Relaxed structures: Cu3Au(111) on Ta-ended Ta2N(10−11) (ε-Fe2N structure)

The metal film is strained to fit the substrate, and the learned potential PET-MAD placed it. DFT then relaxed the substrate's upper half and the film's two nearest planes, with the rest of the film rigid.

The interface (24 Au, 72 Cu, 36 N and 72 Ta atoms), relaxed in r2SCAN+rVV10:
204
Lattice="1.9307 -4.9132 0 25.0052 9.8264 0 0 0 28.4944" pbc="T T F"
N 4.612 -3.585 5.5
N 9.898 1.328 5.5
N 17.114 1.328 5.5
N 22.4 6.242 5.5
Ta 4.726 1.009 5.64
Ta 11.942 1.009 5.64
Ta 17.228 5.923 5.64
Ta 24.445 5.922 5.64
Ta 2.559 -3.684 5.957
N 6.355 -0.297 6.042
N 13.572 -0.297 6.042
Ta 7.845 1.229 5.957
Ta 15.062 1.229 5.957
N 18.858 4.616 6.042
N 26.075 4.616 6.042
Ta 20.347 6.143 5.957
Ta 4.801 -1.769 6.505
Ta 10.087 3.144 6.505
Ta 17.303 3.144 6.505
Ta 22.589 8.058 6.505
N 2.665 -1.759 6.614
N 9.882 -1.759 6.614
N 15.168 3.155 6.614
N 22.384 3.155 6.614
Ta 7.747 -1.654 6.89
Ta 13.033 3.26 6.89
Ta 20.25 3.26 6.89
Ta 25.536 8.173 6.89
Ta 2.764 0.173 7.452
Ta 9.98 0.173 7.452
Ta 15.266 5.086 7.452
Ta 22.483 5.086 7.452
Ta 5.882 0.456 8.083
Ta 13.099 0.456 8.083
Ta 18.385 5.369 8.083
Ta 25.601 5.369 8.083
Ta 2.876 -2.638 8.646
Ta 8.162 2.275 8.646
Ta 15.379 2.275 8.646
Ta 20.665 7.189 8.646
N 7.955 -2.501 8.883
N 13.241 2.412 8.883
N 20.457 2.412 8.883
N 25.743 7.325 8.883
Ta 5.829 -2.422 9.107
Ta 11.115 2.491 9.107
Ta 18.332 2.491 9.107
Ta 23.618 7.405 9.107
N 2.437 0.958 9.438
N 9.654 0.958 9.438
N 14.94 5.871 9.438
N 22.156 5.871 9.438
Ta 0.966 -0.565 9.728
Ta 8.183 -0.565 9.728
Ta 13.469 4.348 9.728
Ta 20.685 4.348 9.728
N 6.045 -0.46 9.996
N 11.331 4.453 9.996
N 18.548 4.453 9.996
N 23.834 9.366 9.996
Ta 3.896 -0.357 10.225
Ta 16.404 4.558 10.226
Ta 11.107 -0.356 10.263
Ta 23.613 4.555 10.262
Ta 6.288 1.525 10.898
Ta 13.46 1.52 10.913
Ta 18.79 6.432 10.886
Ta 25.969 6.425 10.907
Ta 3.886 -3.158 11.339
Ta 16.4 1.761 11.329
Ta 9.169 1.739 11.37
Ta 21.68 6.639 11.369
Ta 6.221 -1.31 11.897
Ta 11.502 3.574 11.939
Ta 18.744 3.604 11.91
Ta 24.009 8.477 11.941
N 4.059 -1.204 12.202
N 11.279 -1.203 12.245
N 16.576 3.701 12.21
N 23.791 3.698 12.246
Ta 1.927 -1.073 12.527
Ta 14.44 3.845 12.527
Ta 9.146 -1.071 12.56
Ta 21.659 3.821 12.555
N 5.789 2.242 12.828
N 18.307 7.131 12.804
N 12.989 2.264 12.897
N 25.502 7.152 12.85
Ta 4.269 0.781 12.995
Ta 16.792 5.668 12.998
Ta 11.54 0.722 13.21
Ta 24.022 5.639 13.183
N 4.111 -4.05 13.297
N 9.377 0.867 13.299
N 16.632 0.873 13.265
N 21.881 5.752 13.305
Ta 2.072 -3.892 13.714
Ta 14.612 1.089 13.677
Ta 19.829 5.929 13.832
Ta 7.321 1.031 13.85
Ta 4.319 -2.127 14.094
Ta 9.609 2.741 14.135
Ta 16.889 2.764 14.101
Ta 22.122 7.631 14.116
Ta 6.964 -1.688 14.508
Ta 19.53 3.124 14.527
Ta 12.272 3.405 14.552
Ta 24.879 8.121 14.601
Cu 9.591 -0.704 15.414
Cu 22.05 4.15 15.388
Cu 4.894 0.214 15.48
Cu 17.144 5.164 15.614
Cu 3.805 -3.886 16.234
Cu 13.761 0.938 16.172
Au 11.158 1.383 16.23
Cu 15.345 3.081 16.182
Cu 26.135 6.308 16.181
Au 2.75 -1.461 16.256
Au 24.643 4.148 16.336
Au 14.42 5.532 16.296
Cu 23.505 6.448 16.259
Cu 8.636 1.914 16.437
Cu 10.199 3.92 16.41
Cu 21.064 6.927 16.421
Cu 7.196 -0.108 16.498
Cu 5.392 -1.996 16.588
Au 6.15 2.247 16.613
Cu 17.93 2.71 16.552
Au 19.686 4.808 16.55
Cu 18.559 7.11 16.62
Cu 0.328 -0.686 16.852
Cu 13.063 3.286 16.882
Cu 2.611 -3.31 18.489
Cu 10.963 -0.024 18.529
Au 3.28 1.212 18.531
Cu 15.04 1.755 18.464
Cu 10.025 2.452 18.549
Au 16.689 3.768 18.527
Cu 23.424 5.022 18.537
Au 25.047 7.05 18.501
Cu 22.487 7.459 18.537
Cu 4.192 -1.255 18.617
Au 8.451 0.415 18.62
Cu 5.839 0.761 18.646
Cu 17.672 1.296 18.594
Au 21.879 2.968 18.613
Au 11.603 4.533 18.582
Cu 6.836 -1.652 18.651
Cu 1.769 -0.852 18.722
Cu 12.454 1.963 18.713
Cu 7.467 2.867 18.685
Cu 19.291 3.326 18.651
Cu 14.194 4.283 18.711
Cu 25.879 4.58 18.73
Cu 20.91 5.415 18.675
Cu 18.353 5.744 18.667
Cu 4.026 -2.693 20.761
Cu 1.46 -2.284 20.761
Cu 8.194 -1.056 20.761
Au 5.627 -0.646 20.761
Cu 3.061 -0.237 20.761
Au 0.494 0.173 20.761
Cu 12.361 0.582 20.761
Cu 9.795 0.992 20.761
Cu 7.228 1.401 20.761
Cu 4.662 1.81 20.761
Cu 16.529 2.22 20.761
Au 13.962 2.629 20.761
Cu 11.396 3.039 20.761
Au 8.829 3.448 20.761
Cu 20.696 3.857 20.761
Cu 18.13 4.267 20.761
Cu 15.563 4.676 20.761
Cu 12.997 5.086 20.761
Cu 24.864 5.495 20.761
Au 22.297 5.905 20.761
Cu 19.731 6.314 20.761
Au 17.165 6.724 20.761
Cu 23.899 7.952 20.761
Cu 21.332 8.361 20.761
Cu 5.415 -2.147 22.906
Au 2.849 -1.738 22.906
Cu 9.583 -0.51 22.906
Cu 7.017 -0.1 22.906
Cu 4.45 0.309 22.906
Cu 1.884 0.719 22.906
Cu 13.751 1.128 22.906
Au 11.184 1.537 22.906
Cu 8.618 1.947 22.906
Au 6.051 2.356 22.906
Cu 17.918 2.766 22.906
Cu 15.352 3.175 22.906
Cu 12.785 3.585 22.906
Cu 10.219 3.994 22.906
Cu 22.086 4.403 22.906
Au 19.519 4.813 22.906
Cu 16.953 5.222 22.906
Au 14.386 5.632 22.906
Cu 26.253 6.041 22.906
Cu 23.687 6.451 22.906
Cu 21.12 6.86 22.906
Cu 18.554 7.269 22.906
Cu 25.288 8.498 22.906
Au 22.721 8.907 22.906

The substrate's slab alone (36 N and 72 Ta atoms), relaxed in r2SCAN+rVV10:
108
Lattice="1.9307 -4.9132 0 25.0052 9.8264 0 0 0 28.4944" pbc="T T F"
N 4.612 -3.585 5.5
N 9.898 1.328 5.5
N 17.114 1.328 5.5
N 22.4 6.242 5.5
Ta 4.726 1.009 5.64
Ta 11.942 1.009 5.64
Ta 17.228 5.923 5.64
Ta 24.445 5.922 5.64
Ta 2.559 -3.684 5.957
N 6.355 -0.297 6.042
N 13.572 -0.297 6.042
Ta 7.845 1.229 5.957
Ta 15.062 1.229 5.957
N 18.858 4.616 6.042
N 26.075 4.616 6.042
Ta 20.347 6.143 5.957
Ta 4.801 -1.769 6.505
Ta 10.087 3.144 6.505
Ta 17.303 3.144 6.505
Ta 22.589 8.058 6.505
N 2.665 -1.759 6.614
N 9.882 -1.759 6.614
N 15.168 3.155 6.614
N 22.384 3.155 6.614
Ta 7.747 -1.654 6.89
Ta 13.033 3.26 6.89
Ta 20.25 3.26 6.89
Ta 25.536 8.173 6.89
Ta 2.764 0.173 7.452
Ta 9.98 0.173 7.452
Ta 15.266 5.086 7.452
Ta 22.483 5.086 7.452
Ta 5.882 0.456 8.083
Ta 13.099 0.456 8.083
Ta 18.385 5.369 8.083
Ta 25.601 5.369 8.083
Ta 2.876 -2.638 8.646
Ta 8.162 2.275 8.646
Ta 15.379 2.275 8.646
Ta 20.665 7.189 8.646
N 7.955 -2.501 8.883
N 13.241 2.412 8.883
N 20.457 2.412 8.883
N 25.743 7.325 8.883
Ta 5.829 -2.422 9.107
Ta 11.115 2.491 9.107
Ta 18.332 2.491 9.107
Ta 23.618 7.405 9.107
N 2.437 0.958 9.438
N 9.654 0.958 9.438
N 14.94 5.871 9.438
N 22.156 5.871 9.438
Ta 0.966 -0.565 9.728
Ta 8.183 -0.565 9.728
Ta 13.469 4.348 9.728
Ta 20.685 4.348 9.728
N 6.045 -0.46 9.996
N 11.331 4.453 9.996
N 18.548 4.453 9.996
N 23.834 9.366 9.996
Ta 3.894 -0.358 10.255
Ta 11.11 -0.358 10.255
Ta 16.398 4.555 10.255
Ta 23.613 4.555 10.255
Ta 6.249 1.517 10.884
Ta 13.461 1.523 10.886
Ta 18.749 6.434 10.882
Ta 25.965 6.435 10.885
Ta 16.423 1.743 11.349
Ta 3.916 -3.173 11.35
Ta 9.204 1.742 11.35
Ta 21.707 6.653 11.35
Ta 6.252 -1.33 11.915
Ta 11.536 3.595 11.919
Ta 18.756 3.596 11.918
Ta 24.04 8.508 11.918
N 4.105 -1.214 12.211
N 11.323 -1.21 12.206
N 16.61 3.703 12.212
N 23.828 3.701 12.208
Ta 1.965 -1.1 12.587
Ta 9.179 -1.1 12.581
Ta 14.469 3.817 12.59
Ta 21.686 3.812 12.583
N 5.794 2.254 12.876
N 13.005 2.26 12.891
N 18.298 7.17 12.87
N 25.51 7.171 12.881
Ta 16.804 5.702 13.048
Ta 4.301 0.781 13.054
Ta 11.519 0.782 13.057
Ta 24.022 5.696 13.054
N 2.207 0.846 13.415
N 9.419 0.84 13.408
N 14.713 5.766 13.413
N 21.924 5.756 13.413
Ta 2.075 -3.953 13.54
Ta 14.583 0.972 13.533
Ta 19.86 5.865 13.545
Ta 7.359 0.958 13.551
Ta 4.39 -2.133 14.047
Ta 9.655 2.775 14.043
Ta 16.898 2.785 14.047
Ta 22.168 7.692 14.044
Ta 7.009 -1.633 14.548
Ta 12.253 3.324 14.54
Ta 24.78 8.21 14.546
Ta 19.52 3.271 14.551

The substrate's slab alone (36 N and 72 Ta atoms), relaxed in r2SCAN+rVV10:
108
Lattice="1.9307 -4.9132 0 25.0052 9.8264 0 0 0 28.4944" pbc="T T F"
N 4.612 -3.585 5.5
N 9.898 1.328 5.5
N 17.114 1.328 5.5
N 22.4 6.242 5.5
Ta 4.726 1.009 5.64
Ta 11.942 1.009 5.64
Ta 17.228 5.923 5.64
Ta 24.445 5.922 5.64
Ta 2.559 -3.684 5.957
N 6.355 -0.297 6.042
N 13.572 -0.297 6.042
Ta 7.845 1.229 5.957
Ta 15.062 1.229 5.957
N 18.858 4.616 6.042
N 26.075 4.616 6.042
Ta 20.347 6.143 5.957
Ta 4.801 -1.769 6.505
Ta 10.087 3.144 6.505
Ta 17.303 3.144 6.505
Ta 22.589 8.058 6.505
N 2.665 -1.759 6.614
N 9.882 -1.759 6.614
N 15.168 3.155 6.614
N 22.384 3.155 6.614
Ta 7.747 -1.654 6.89
Ta 13.033 3.26 6.89
Ta 20.25 3.26 6.89
Ta 25.536 8.173 6.89
Ta 2.764 0.173 7.452
Ta 9.98 0.173 7.452
Ta 15.266 5.086 7.452
Ta 22.483 5.086 7.452
Ta 5.882 0.456 8.083
Ta 13.099 0.456 8.083
Ta 18.385 5.369 8.083
Ta 25.601 5.369 8.083
Ta 2.876 -2.638 8.646
Ta 8.162 2.275 8.646
Ta 15.379 2.275 8.646
Ta 20.665 7.189 8.646
N 7.955 -2.501 8.883
N 13.241 2.412 8.883
N 20.457 2.412 8.883
N 25.743 7.325 8.883
Ta 5.829 -2.422 9.107
Ta 11.115 2.491 9.107
Ta 18.332 2.491 9.107
Ta 23.618 7.405 9.107
N 2.437 0.958 9.438
N 9.654 0.958 9.438
N 14.94 5.871 9.438
N 22.156 5.871 9.438
Ta 0.966 -0.565 9.728
Ta 8.183 -0.565 9.728
Ta 13.469 4.348 9.728
Ta 20.685 4.348 9.728
N 6.045 -0.46 9.996
N 11.331 4.453 9.996
N 18.548 4.453 9.996
N 23.834 9.366 9.996
Ta 3.892 -0.361 10.253
Ta 11.108 -0.361 10.253
Ta 16.394 4.552 10.253
Ta 23.611 4.552 10.253
Ta 6.245 1.52 10.883
Ta 13.461 1.52 10.883
Ta 18.747 6.433 10.883
Ta 25.964 6.433 10.883
Ta 3.921 -3.173 11.349
Ta 9.207 1.74 11.349
Ta 16.424 1.74 11.349
Ta 21.71 6.653 11.349
Ta 6.256 -1.321 11.917
Ta 11.542 3.592 11.917
Ta 18.758 3.592 11.917
Ta 24.044 8.505 11.917
N 4.11 -1.212 12.208
N 11.326 -1.212 12.208
N 16.612 3.701 12.208
N 23.829 3.701 12.208
Ta 1.967 -1.099 12.583
Ta 9.184 -1.099 12.583
Ta 14.47 3.815 12.583
Ta 21.686 3.815 12.583
N 5.798 2.255 12.877
N 13.014 2.255 12.877
N 18.3 7.168 12.877
N 25.517 7.168 12.877
Ta 4.305 0.782 13.051
Ta 11.522 0.782 13.051
Ta 16.808 5.695 13.051
Ta 24.025 5.695 13.051
N 2.21 0.844 13.411
N 9.427 0.844 13.411
N 14.713 5.757 13.411
N 21.929 5.757 13.411
Ta 2.078 -3.954 13.545
Ta 7.364 0.959 13.545
Ta 14.581 0.959 13.545
Ta 19.866 5.872 13.545
Ta 4.387 -2.133 14.043
Ta 9.673 2.78 14.043
Ta 16.89 2.78 14.043
Ta 22.176 7.693 14.043
Ta 7.002 -1.628 14.546
Ta 12.288 3.286 14.546
Ta 19.505 3.285 14.546
Ta 24.791 8.199 14.546

The strained film alone (24 Au and 72 Cu atoms), relaxed in r2SCAN+rVV10:
96
Lattice="1.9307 -4.9132 0 25.0052 9.8264 0 0 0 28.4944" pbc="T T F"
Cu 5.285 -2.293 16.849
Au 2.713 -1.932 16.766
Cu 9.484 -0.735 16.849
Cu 4.351 0.084 16.849
Cu 13.62 0.983 16.849
Au 11.048 1.344 16.766
Cu 8.488 1.802 16.849
Au 5.915 2.163 16.766
Cu 17.819 2.541 16.849
Cu 12.686 3.36 16.849
Cu 21.956 4.258 16.849
Au 19.383 4.619 16.766
Cu 16.823 5.077 16.849
Au 14.25 5.438 16.766
Cu 26.154 5.816 16.849
Cu 21.021 6.635 16.849
Cu 25.158 8.352 16.849
Au 22.585 8.714 16.766
Cu 6.847 -0.307 16.854
Cu 1.714 0.512 16.854
Cu 15.182 2.969 16.854
Cu 10.049 3.787 16.854
Cu 23.517 6.244 16.854
Cu 18.385 7.063 16.854
Cu 2.519 -3.42 18.962
Cu 6.69 -1.792 18.962
Cu 4.113 -1.381 18.961
Cu 1.557 -0.974 18.962
Cu 10.854 -0.145 18.962
Au 8.287 0.259 18.969
Cu 5.721 0.674 18.962
Au 3.154 1.078 18.969
Cu 15.025 1.483 18.962
Cu 12.448 1.894 18.961
Cu 9.892 2.302 18.962
Cu 7.315 2.713 18.961
Cu 19.189 3.131 18.962
Au 16.622 3.535 18.969
Cu 14.056 3.95 18.962
Au 11.489 4.354 18.969
Cu 23.36 4.758 18.962
Cu 20.783 5.17 18.961
Cu 18.227 5.577 18.962
Cu 15.65 5.989 18.961
Au 24.957 6.81 18.969
Cu 22.391 7.225 18.962
Au 19.825 7.629 18.969
Cu 23.985 9.264 18.961
Cu 3.916 -2.876 21.102
Cu 1.349 -2.466 21.102
Cu 8.083 -1.238 21.102
Au 5.517 -0.829 21.102
Cu 2.951 -0.419 21.102
Au 0.384 -0.01 21.102
Cu 12.251 0.4 21.102
Cu 9.684 0.809 21.102
Cu 7.118 1.219 21.102
Cu 4.552 1.628 21.102
Cu 16.419 2.037 21.102
Au 13.852 2.447 21.102
Cu 11.286 2.856 21.102
Au 8.719 3.266 21.102
Cu 20.586 3.675 21.102
Cu 18.02 4.085 21.102
Cu 15.453 4.494 21.102
Cu 12.887 4.904 21.102
Cu 24.753 5.313 21.102
Au 22.187 5.722 21.102
Cu 19.621 6.132 21.102
Au 17.054 6.541 21.102
Cu 23.788 7.769 21.102
Cu 21.222 8.179 21.102
Cu 5.305 -2.33 23.248
Au 2.739 -1.92 23.248
Cu 9.473 -0.692 23.248
Cu 6.906 -0.283 23.248
Cu 4.34 0.127 23.248
Cu 1.773 0.536 23.248
Cu 13.64 0.946 23.248
Au 11.074 1.355 23.248
Cu 8.507 1.764 23.248
Au 5.941 2.174 23.248
Cu 17.808 2.583 23.248
Cu 15.241 2.993 23.248
Cu 12.675 3.402 23.248
Cu 10.108 3.812 23.248
Cu 21.975 4.221 23.248
Au 19.409 4.63 23.248
Cu 16.842 5.04 23.248
Au 14.276 5.449 23.248
Cu 26.143 5.859 23.248
Cu 23.576 6.268 23.248
Cu 21.01 6.678 23.248
Cu 18.443 7.087 23.248
Cu 25.177 8.315 23.248
Au 22.611 8.725 23.248
